Relaxed structures from a DFT study of HBr adsorbed on Al/Sc-terminated Al3Sc(111)

They can include metastable forms and reference structures, such as a clean host or a free molecule. Learned potentials proposed many of the starting structures, and made any amorphous part.

A slab (Al48BrHSc16), relaxed in rev-vdW-DF2 with the first 32 atoms held:
66
Lattice="11.5808 0 0 -5.7904 10.0292 0 0 0 25" pbc="T T F"
Sc 0 0 6
Al 2.895 0 6
Sc 5.79 0 6
Al 8.686 0 6
Al -1.448 2.507 6
Al 1.448 2.507 6
Al 4.343 2.507 6
Al 7.238 2.507 6
Sc -2.895 5.015 6
Al 0 5.015 6
Sc 2.895 5.015 6
Al 5.79 5.015 6
Al -4.343 7.522 6
Al -1.448 7.522 6
Al 1.448 7.522 6
Al 4.343 7.522 6
Al 1.448 0.836 8.364
Al 4.343 0.836 8.364
Al 7.238 0.836 8.364
Al 10.133 0.836 8.364
Sc 0 3.343 8.364
Al 2.895 3.343 8.364
Sc 5.79 3.343 8.364
Al 8.686 3.343 8.364
Al -1.448 5.85 8.364
Al 1.448 5.85 8.364
Al 4.343 5.85 8.364
Al 7.238 5.85 8.364
Sc -2.895 8.358 8.364
Al 0 8.358 8.364
Sc 2.895 8.358 8.364
Al 5.79 8.358 8.364
Sc 2.891 1.673 10.716
Sc 8.684 1.677 10.713
Sc -0.006 6.686 10.714
Sc 5.784 6.689 10.718
Al -0.003 1.708 10.769
Al 5.791 1.696 10.785
Al -1.428 4.167 10.764
Al 1.413 4.162 10.769
Al 4.362 4.169 10.764
Al 7.202 4.163 10.774
Al -2.901 6.724 10.773
Al 2.89 6.725 10.773
Al -4.324 9.18 10.766
Al -1.471 9.182 10.784
Al 1.457 9.189 10.777
Al 4.308 9.179 10.772
Sc 5.783 0.002 13.146
Sc 11.576 0.002 13.057
Sc 2.891 5.018 13.056
Sc 8.683 5.014 13.057
Al -1.432 2.529 13.239
Al 7.231 2.521 13.247
Al 4.356 2.553 13.195
Al -0.011 4.989 13.241
Al 5.785 4.992 13.245
Al -4.331 7.536 13.245
Al -1.472 7.52 13.236
Al 1.472 7.529 13.206
Al -2.923 9.994 13.209
Al 2.899 10.008 13.214
Al 1.429 2.516 13.258
Al 4.324 7.534 13.26
Br 5.966 0.22 16.058
H -0.738 9.276 16.628

A slab (Al48BrHSc16), relaxed in rev-vdW-DF2 with the first 32 atoms held:
66
Lattice="11.5808 0 0 -5.7904 10.0292 0 0 0 25" pbc="T T F"
Sc 0 0 6
Al 2.895 0 6
Sc 5.79 0 6
Al 8.686 0 6
Al -1.448 2.507 6
Al 1.448 2.507 6
Al 4.343 2.507 6
Al 7.238 2.507 6
Sc -2.895 5.015 6
Al 0 5.015 6
Sc 2.895 5.015 6
Al 5.79 5.015 6
Al -4.343 7.522 6
Al -1.448 7.522 6
Al 1.448 7.522 6
Al 4.343 7.522 6
Al 1.448 0.836 8.364
Al 4.343 0.836 8.364
Al 7.238 0.836 8.364
Al 10.133 0.836 8.364
Sc 0 3.343 8.364
Al 2.895 3.343 8.364
Sc 5.79 3.343 8.364
Al 8.686 3.343 8.364
Al -1.448 5.85 8.364
Al 1.448 5.85 8.364
Al 4.343 5.85 8.364
Al 7.238 5.85 8.364
Sc -2.895 8.358 8.364
Al 0 8.358 8.364
Sc 2.895 8.358 8.364
Al 5.79 8.358 8.364
Sc 2.893 1.672 10.714
Sc 8.682 1.674 10.719
Sc -0.007 6.691 10.711
Sc 5.788 6.688 10.714
Al -0.003 1.709 10.771
Al 5.788 1.709 10.773
Al -1.425 4.167 10.767
Al 1.424 4.172 10.784
Al 4.354 4.172 10.78
Al 7.204 4.162 10.773
Al -2.898 6.722 10.768
Al 2.889 6.711 10.786
Al -4.32 9.18 10.763
Al -1.48 9.179 10.768
Al 1.47 9.181 10.768
Al 4.31 9.178 10.771
Sc -0.002 0.001 13.056
Sc 5.788 -0.001 13.057
Sc -2.896 5.017 13.056
Sc 2.896 5.015 13.147
Al -1.428 2.529 13.243
Al 1.419 2.501 13.217
Al 4.371 2.515 13.218
Al -0.016 4.995 13.222
Al 5.799 4.984 13.215
Al -4.322 7.541 13.24
Al 1.457 7.544 13.229
Al 4.333 7.552 13.215
Al -2.901 10.002 13.24
Al 2.886 10.002 13.243
Al 7.227 2.514 13.262
Al -1.463 7.531 13.252
Br 2.684 5.171 16.073
H 3.775 4.382 16.61

A slab (Al48BrHSc16), relaxed in rev-vdW-DF2 with the first 32 atoms held:
66
Lattice="11.5808 0 0 -5.7904 10.0292 0 0 0 25" pbc="T T F"
Sc 0 0 6
Al 2.895 0 6
Sc 5.79 0 6
Al 8.686 0 6
Al -1.448 2.507 6
Al 1.448 2.507 6
Al 4.343 2.507 6
Al 7.238 2.507 6
Sc -2.895 5.015 6
Al 0 5.015 6
Sc 2.895 5.015 6
Al 5.79 5.015 6
Al -4.343 7.522 6
Al -1.448 7.522 6
Al 1.448 7.522 6
Al 4.343 7.522 6
Al 1.448 0.836 8.364
Al 4.343 0.836 8.364
Al 7.238 0.836 8.364
Al 10.133 0.836 8.364
Sc 0 3.343 8.364
Al 2.895 3.343 8.364
Sc 5.79 3.343 8.364
Al 8.686 3.343 8.364
Al -1.448 5.85 8.364
Al 1.448 5.85 8.364
Al 4.343 5.85 8.364
Al 7.238 5.85 8.364
Sc -2.895 8.358 8.364
Al 0 8.358 8.364
Sc 2.895 8.358 8.364
Al 5.79 8.358 8.364
Sc 2.909 1.672 10.701
Al -1.441 4.188 10.734
Al 1.428 4.177 10.742
Sc 0 6.683 10.742
Sc 5.789 6.668 10.703
Al -1.463 9.173 10.733
Al 1.445 9.177 10.731
Al 0.014 1.697 10.808
Al 5.793 1.701 10.768
Sc 8.694 1.659 10.766
Al 4.37 4.157 10.762
Al 7.205 4.151 10.767
Al -2.904 6.736 10.774
Al 2.898 6.724 10.775
Al -4.332 9.19 10.798
Al 4.345 9.179 10.793
Sc 2.89 5.008 13.042
Sc 8.668 5.029 13.037
Sc -0.026 10.012 13.041
Sc 0.004 0.013 13.174
Al 4.341 2.511 13.223
Al -1.467 2.63 13.179
Al 1.46 2.581 13.152
Al 4.329 7.487 13.211
Al 7.239 7.515 13.238
Al 2.797 9.944 13.181
Al -2.869 9.96 13.198
Al 7.206 2.51 13.251
Al -0.019 4.989 13.274
Al 5.769 4.973 13.253
Al -1.473 7.517 13.278
Al 1.456 7.527 13.282
H 1.579 0.935 14.072
Br 10.173 0.878 15.307
